Relaxed structures: F-43m YPtSb(110) on P42/mnm SnO2(110)

2 cells of YPtSb(110) on 3 of SnO2(110), with [001] along [1-10]; the film is strained by +3.5% and +2.4% in the plane and −2.2% along its normal. The learned potential PET-MAD placed the film on the substrate, for up to three pairs of terminations. DFT then relaxed up to 6 Å on each side of the interface, with the rest of the substrate held and the rest of the film rigid, and the same atoms of each slab alone.

The interface (72 O, 20 Pt, 20 Sb, 36 Sn and 20 Y atoms), relaxed in r2SCAN+rVV10:
168
Lattice="0 6.7203 0 -9.6145 0 0 0 0 56" pbc="T T F"
O -6.411 0 7.179
O -3.206 0 7.179
O -0.001 0 7.179
Sn -8.012 6.716 8.345
Sn -4.808 6.716 8.345
Sn -1.603 6.716 8.345
O -8.012 2.111 8.353
O -4.807 2.111 8.353
O -1.602 2.111 8.353
O -8.013 4.6 8.35
O -4.808 4.6 8.35
O -1.603 4.6 8.35
Sn -6.411 3.356 8.615
Sn -3.206 3.356 8.615
Sn -0.001 3.356 8.615
O -9.613 6.716 9.793
O -6.408 6.716 9.793
O -3.203 6.716 9.793
O -6.41 3.359 10.608
O -3.205 3.359 10.608
O -0.001 3.359 10.608
Sn -6.41 6.718 11.839
Sn -3.205 6.718 11.839
Sn 0 6.718 11.839
O -8.012 1.313 11.886
O -4.807 1.313 11.886
O -1.602 1.313 11.886
Sn -8.012 3.358 11.928
Sn -4.808 3.358 11.928
Sn -1.603 3.358 11.928
O -8.012 5.403 11.887
O -4.807 5.403 11.887
O -1.603 5.403 11.887
O -6.41 3.36 13.185
O -3.205 3.36 13.185
O 0 3.36 13.185
O -6.41 0 13.933
O -3.205 0 13.933
O 0 0 13.933
Sn -8.012 0 15.239
Sn -4.807 0 15.239
Sn -1.602 0 15.239
O -8.012 2.054 15.239
O -4.807 2.054 15.239
O -1.602 2.054 15.239
Sn -6.41 3.36 15.239
Sn -3.205 3.36 15.239
Sn 0 3.36 15.239
O -8.012 4.666 15.239
O -4.807 4.666 15.239
O -1.602 4.666 15.239
O -6.41 0 16.545
O -3.205 0 16.545
O 0 0 16.545
O -6.41 3.36 17.293
O -3.205 3.36 17.293
O 0 3.36 17.293
Sn -6.41 0 18.599
Sn -3.205 0 18.599
Sn 0 0 18.599
O -8.012 1.306 18.599
O -4.807 1.306 18.599
O -1.602 1.306 18.599
Sn -8.012 3.36 18.599
Sn -4.807 3.36 18.599
Sn -1.602 3.36 18.599
O -8.012 5.414 18.599
O -4.807 5.414 18.599
O -1.602 5.414 18.599
O -6.41 3.36 19.905
O -3.205 3.36 19.905
O 0 3.36 19.905
O -6.41 0 20.653
O -3.205 0 20.653
O 0 0 20.653
O -4.813 2.057 21.944
Sn -9.609 3.37 21.914
Sn -3.218 3.366 21.928
O -8.002 4.671 21.944
O -4.815 4.674 21.944
Sn -8.008 0.003 21.971
Sn -4.809 0.005 21.965
Sn -1.603 0.004 21.979
O -8.01 2.058 21.962
O -1.603 2.064 21.979
Sn -6.408 3.364 21.958
O -1.609 4.667 21.963
O -6.4 0.015 23.306
O -3.224 0.005 23.291
O -9.603 6.697 23.277
O -9.59 3.412 23.944
O -6.403 3.376 24.017
O -3.266 3.384 23.964
Sn -1.607 3.364 25.126
O -1.554 1.333 25.177
O -8.069 1.339 25.287
Sn -8.057 3.369 25.271
Sn -4.807 3.401 25.346
O -8.006 5.411 25.317
O -1.612 5.41 25.251
Sn -6.413 0.065 25.372
Sn -3.181 0.054 25.363
O -4.787 1.357 25.383
O -4.797 5.448 25.445
Sn -0.004 6.711 25.355
O -6.47 3.337 26.607
O -3.119 3.362 26.581
O -0.119 3.377 26.65
Pt -9.359 5.956 28.056
Y -1.784 3.629 28.237
Sb -2.305 0.125 28.277
Sb -6.774 0.155 28.308
Y -7.066 3.783 28.559
Pt -4.511 5.252 28.715
Y -9.334 0.206 30.569
Pt -2.101 1.86 30.613
Sb -4.471 3.46 30.616
Y -4.515 0.236 30.712
Pt -6.924 1.822 30.657
Sb -9.343 3.456 30.71
Sb -6.919 0.118 32.903
Sb -2.111 0.118 32.903
Y -6.918 3.528 32.903
Y -2.111 3.528 32.903
Pt -9.321 5.159 32.903
Pt -4.514 5.159 32.903
Y -9.322 0.168 35.173
Y -4.514 0.168 35.173
Pt -6.918 1.798 35.173
Pt -2.11 1.798 35.173
Sb -9.322 3.478 35.173
Sb -4.515 3.478 35.173
Sb -6.919 0.118 37.442
Sb -2.111 0.118 37.442
Y -6.918 3.528 37.442
Y -2.111 3.528 37.442
Pt -9.321 5.159 37.442
Pt -4.514 5.159 37.442
Y -9.322 0.168 39.712
Y -4.514 0.168 39.712
Pt -6.918 1.798 39.712
Pt -2.11 1.798 39.712
Sb -9.322 3.478 39.712
Sb -4.515 3.478 39.712
Sb -6.919 0.118 41.982
Sb -2.111 0.118 41.982
Y -6.918 3.528 41.982
Y -2.111 3.528 41.982
Pt -9.321 5.159 41.982
Pt -4.514 5.159 41.982
Y -9.322 0.168 44.252
Y -4.514 0.168 44.252
Pt -6.918 1.798 44.252
Pt -2.11 1.798 44.252
Sb -9.322 3.478 44.252
Sb -4.515 3.478 44.252
Sb -6.918 0.094 46.499
Sb -2.11 0.094 46.499
Y -6.919 3.557 46.52
Y -2.112 3.557 46.52
Pt -9.327 5.197 46.532
Pt -4.52 5.197 46.532
Pt -6.915 1.819 48.566
Pt -2.107 1.819 48.566
Y -9.318 0.183 48.74
Y -4.511 0.183 48.74
Sb -9.324 3.46 48.853
Sb -4.516 3.46 48.853

The strained slab of F-43m YPtSb(110) alone (20 Pt, 20 Sb and 20 Y atoms), relaxed in r2SCAN+rVV10:
60
Lattice="0 6.7203 0 -9.6145 0 0 0 0 33.6" pbc="T T F"
Sb -6.938 0.159 6.495
Sb -2.131 0.159 6.495
Y -6.938 3.576 6.638
Y -2.131 3.576 6.638
Pt -9.341 5.166 6.829
Pt -4.533 5.166 6.829
Y -9.342 0.224 8.839
Y -4.535 0.224 8.839
Pt -6.938 1.908 8.873
Pt -2.131 1.907 8.874
Sb -9.342 3.477 8.866
Sb -4.535 3.477 8.866
Sb -6.939 0.161 11.128
Sb -2.131 0.161 11.128
Y -6.938 3.57 11.128
Y -2.131 3.57 11.128
Pt -9.341 5.201 11.128
Pt -4.534 5.201 11.128
Y -9.342 0.21 13.398
Y -4.534 0.21 13.398
Pt -6.938 1.841 13.398
Pt -2.13 1.841 13.398
Sb -9.342 3.521 13.398
Sb -4.535 3.521 13.398
Sb -6.939 0.161 15.668
Sb -2.131 0.161 15.668
Y -6.938 3.57 15.668
Y -2.131 3.57 15.668
Pt -9.341 5.201 15.668
Pt -4.534 5.201 15.668
Y -9.342 0.21 17.938
Y -4.534 0.21 17.938
Pt -6.938 1.841 17.938
Pt -2.13 1.841 17.938
Sb -9.342 3.521 17.938
Sb -4.535 3.521 17.938
Sb -6.939 0.161 20.207
Sb -2.131 0.161 20.207
Y -6.938 3.57 20.207
Y -2.131 3.57 20.207
Pt -9.341 5.201 20.207
Pt -4.534 5.201 20.207
Y -9.342 0.21 22.477
Y -4.534 0.21 22.477
Pt -6.938 1.841 22.477
Pt -2.13 1.841 22.477
Sb -9.342 3.521 22.477
Sb -4.535 3.521 22.477
Sb -6.938 0.137 24.725
Sb -2.131 0.137 24.725
Y -6.939 3.6 24.745
Y -2.132 3.6 24.745
Pt -9.347 5.24 24.757
Pt -4.54 5.24 24.757
Pt -6.935 1.861 26.791
Pt -2.127 1.861 26.791
Y -9.338 0.226 26.965
Y -4.531 0.226 26.965
Sb -9.344 3.503 27.078
Sb -4.537 3.503 27.078
